Relaxed crystal structures

Be2SbN3 (Cmc21), relaxed in HSE06:
{"group": "Cmc2_1", "cell": {"a": 9.063, "b": 5.174, "c": 4.893}, "sites": [["Sb", "4a", 0, 0.1986, 0], ["Be", "8b", 0.1789, 0.3355, 0.4912], ["N", "4a", 0, 0.1846, 0.5885], ["N", "8b", 0.1824, 0.3543, 0.131]]}

CuGe2N3 (Cmc21), relaxed in HSE06:
{"group": "Cmc2_1", "cell": {"a": 9.541, "b": 5.513, "c": 5.134}, "sites": [["Cu", "4a", 0, 0.152, 0], ["Ge", "8b", 0.1652, 0.3356, 0.5084], ["N", "4a", 0, 0.2075, 0.6063], ["N", "8b", 0.1891, 0.353, 0.1463]]}
